Relaxed point defects in CaAl2O4 (P21/m)

Each is one defect in a periodic cell, named by the atoms that it adds and removes. Nearby atoms may have rearranged, and its site needn't be the most stable one. Unless it was free, the lattice is the bulk crystal's, which may come from another functional.

O in place of one Al atom (Al31Ca16O65, charge -5), relaxed in r2SCAN+rVV10:
112
Lattice="-4.1689 7.5024 -6.8906 -4.1689 -7.5024 -6.8906 -11.101 0 0.0149" pbc="T T T"
Al -15.98 -0.939 -12.845
O -17.405 -0.952 -11.671
O -14.527 -0.971 -11.683
O -11.834 -0.956 -11.674
O -8.994 -0.953 -11.719
Ca -13.225 -2.831 -10.856
Ca -7.581 -2.844 -10.883
Ca -13.107 0.937 -10.855
Ca -7.733 0.936 -10.917
Ca -10.393 -0.965 -9.846
Ca -10.393 2.839 -9.846
Ca -15.959 -0.711 -9.64
Ca -15.958 2.584 -9.643
O -6.369 0.938 -9.3
O -14.434 0.937 -9.175
O -14.598 -2.882 -8.995
O -6.199 -2.884 -9.035
O -11.757 -2.835 -9.022
O -9.056 -2.845 -9.01
O -11.71 0.937 -9.026
O -9.093 0.937 -9.027
O -11.758 4.708 -9.022
O -9.056 4.717 -9.01
O -14.598 4.755 -8.996
O -6.199 4.758 -9.035
Al -7.508 0.936 -7.92
Al -13.17 -2.835 -7.789
Al -7.599 -2.816 -7.802
Al -13.253 0.937 -7.816
Al -13.171 4.708 -7.788
Al -7.6 4.692 -7.804
Al -4.869 -6.566 -7.7
Al -10.425 -2.852 -7.7
Al -4.878 -2.832 -7.686
Al -10.417 0.937 -7.694
Al -10.426 4.725 -7.699
Al -4.877 4.706 -7.688
Al -10.429 -6.566 -7.629
O -10.411 -0.961 -7.452
O -7.656 -0.968 -7.487
O -10.411 2.835 -7.452
O -7.655 2.844 -7.486
O -13.165 -4.713 -7.378
O -10.411 -4.706 -7.389
O -7.631 -4.712 -7.382
O -4.848 -4.714 -7.424
O -4.86 -1.053 -7.415
O -13.165 -0.959 -7.437
O -13.165 2.833 -7.437
O -4.86 2.928 -7.418
O -13.165 6.586 -7.378
O -10.412 6.579 -7.389
O -7.632 6.585 -7.382
O -4.848 6.586 -7.423
O -6.378 0.94 -6.543
O -14.576 -6.566 -6.377
O -6.237 -6.566 -6.384
O -14.53 -2.856 -6.408
O -6.269 -2.86 -6.434
O -11.794 -2.828 -6.421
O -9.035 -2.841 -6.425
O -11.782 0.937 -6.44
O -9.046 0.937 -6.416
O -14.53 4.729 -6.408
O -11.794 4.701 -6.421
O -9.036 4.714 -6.425
O -6.269 4.731 -6.435
O -11.789 -6.566 -6.303
O -9.024 -6.566 -6.308
O -14.446 0.937 -6.316
Al -14.582 -0.884 -6.202
Al -8.994 -0.949 -6.182
Al -14.583 2.757 -6.203
Al -8.994 2.823 -6.181
Al -14.542 -4.679 -6.123
Al -9.011 -4.69 -6.115
Al -6.202 -0.794 -6.062
Al -6.204 2.678 -6.07
Al -14.542 6.552 -6.122
Al -9.011 6.564 -6.115
Al -11.811 -4.689 -5.955
Al -6.264 -4.667 -6.024
Al -11.818 -0.934 -6.037
Al -11.82 2.807 -6.036
Al -6.264 6.54 -6.024
O -7.704 -1.097 -4.881
O -4.747 -1.091 -4.869
O -10.363 -0.965 -4.859
O -10.365 2.84 -4.859
O -7.704 2.972 -4.881
O -4.749 2.965 -4.871
O -13.236 -4.676 -4.781
O -10.358 -4.657 -4.793
O -7.665 -4.673 -4.783
O -4.824 -4.676 -4.828
O -13.196 -0.982 -4.817
O -13.198 2.855 -4.815
O -6.201 0.932 -4.105
Ca -9.055 -2.798 -3.967
Ca -3.412 -2.784 -3.993
Ca -8.525 0.937 -4.047
Ca -3.855 0.935 -4.024
Ca -11.771 -0.897 -3.007
Ca -6.212 -0.874 -3.019
Ca -6.213 2.745 -3.023
Ca -11.771 2.772 -3.006
O -10.435 0.936 -2.091
O -2.033 0.937 -2.122
O -7.619 0.937 -1.967
O -4.849 0.938 -1.936
Al -9.016 0.937 -0.87
Al -3.417 0.937 -0.88

O in place of one Al atom (Al31Ca16O65, charge -4, atomic moments summing to 0.9 μB), relaxed in r2SCAN+rVV10:
112
Lattice="-4.1689 7.5024 -6.8906 -4.1689 -7.5024 -6.8906 -11.101 0 0.0149" pbc="T T T"
Al -15.978 -0.936 -12.856
O -14.524 -0.956 -11.704
O -17.398 -0.935 -11.673
O -11.834 -0.943 -11.69
O -8.991 -0.938 -11.724
Ca -13.229 -2.802 -10.854
Ca -7.579 -2.832 -10.888
Ca -13.113 0.936 -10.871
Ca -7.703 0.938 -10.886
Ca -10.392 -0.945 -9.85
Ca -10.392 2.818 -9.85
Ca -15.956 -0.705 -9.638
Ca -15.957 2.579 -9.639
O -14.429 0.937 -9.179
O -6.366 0.937 -9.214
O -14.599 -2.87 -8.995
O -6.199 -2.872 -9.034
O -11.753 -2.821 -9.022
O -9.055 -2.822 -9.013
O -11.708 0.937 -9.024
O -9.083 0.936 -9.004
O -14.599 4.742 -8.995
O -11.753 4.694 -9.022
O -9.055 4.695 -9.013
O -6.199 4.746 -9.034
Al -13.17 -2.83 -7.787
Al -7.601 -2.821 -7.81
Al -13.248 0.937 -7.822
Al -7.515 0.937 -7.843
Al -13.17 4.704 -7.787
Al -7.601 4.695 -7.81
Al -10.428 -6.566 -7.665
Al -4.868 -6.566 -7.711
Al -10.426 -2.835 -7.693
Al -4.87 -2.835 -7.691
Al -10.414 0.937 -7.689
Al -10.426 4.708 -7.693
Al -4.87 4.709 -7.69
O -13.161 -4.71 -7.389
O -10.408 -4.699 -7.418
O -7.633 -4.71 -7.407
O -4.848 -4.713 -7.434
O -4.867 -1.054 -7.409
O -13.166 -0.958 -7.431
O -10.403 -0.955 -7.439
O -7.632 -0.958 -7.448
O -13.166 2.832 -7.431
O -10.403 2.829 -7.439
O -7.632 2.832 -7.448
O -4.868 2.927 -7.409
O -13.161 6.583 -7.389
O -10.408 6.573 -7.418
O -7.633 6.584 -7.407
O -4.849 6.587 -7.434
O -14.572 -6.566 -6.391
O -9.02 -6.566 -6.362
O -6.242 -6.566 -6.41
O -14.532 -2.856 -6.402
O -6.268 -2.86 -6.43
O -11.792 -2.825 -6.415
O -9.031 -2.839 -6.427
O -11.776 0.937 -6.432
O -9.027 0.937 -6.403
O -6.366 0.937 -6.355
O -14.532 4.73 -6.402
O -11.792 4.699 -6.416
O -9.031 4.713 -6.428
O -6.269 4.734 -6.43
O -11.786 -6.566 -6.347
O -14.443 0.937 -6.316
Al -8.993 -0.955 -6.16
Al -14.589 -0.879 -6.203
Al -14.59 2.754 -6.203
Al -8.993 2.829 -6.16
Al -14.54 -4.689 -6.124
Al -9.01 -4.693 -6.135
Al -6.208 -0.884 -6.076
Al -6.208 2.758 -6.076
Al -14.54 6.563 -6.125
Al -9.01 6.567 -6.134
Al -11.808 -4.693 -5.966
Al -6.263 -4.681 -6.032
Al -11.823 -0.928 -6.032
Al -11.823 2.802 -6.032
Al -6.262 6.555 -6.031
O -7.707 -1.105 -4.851
O -4.761 -1.071 -4.852
O -4.761 2.946 -4.852
O -7.708 2.979 -4.851
O -13.229 -4.693 -4.782
O -10.354 -4.672 -4.813
O -7.666 -4.685 -4.799
O -4.823 -4.689 -4.834
O -13.205 -0.968 -4.808
O -10.363 -0.952 -4.846
O -13.205 2.842 -4.808
O -10.363 2.827 -4.846
O -6.273 0.937 -4.13
Ca -9.06 -2.825 -3.964
Ca -3.41 -2.798 -3.997
Ca -8.715 0.936 -4.014
Ca -3.703 0.938 -4.021
Ca -6.226 -0.957 -3.026
Ca -11.774 -0.916 -3
Ca -11.775 2.79 -3.001
Ca -6.225 2.831 -3.026
O -10.426 0.937 -2.11
O -2.035 0.937 -2.145
O -7.604 0.938 -2.027
O -4.872 0.937 -2.021
Al -9.001 0.937 -0.883
Al -3.433 0.937 -0.911
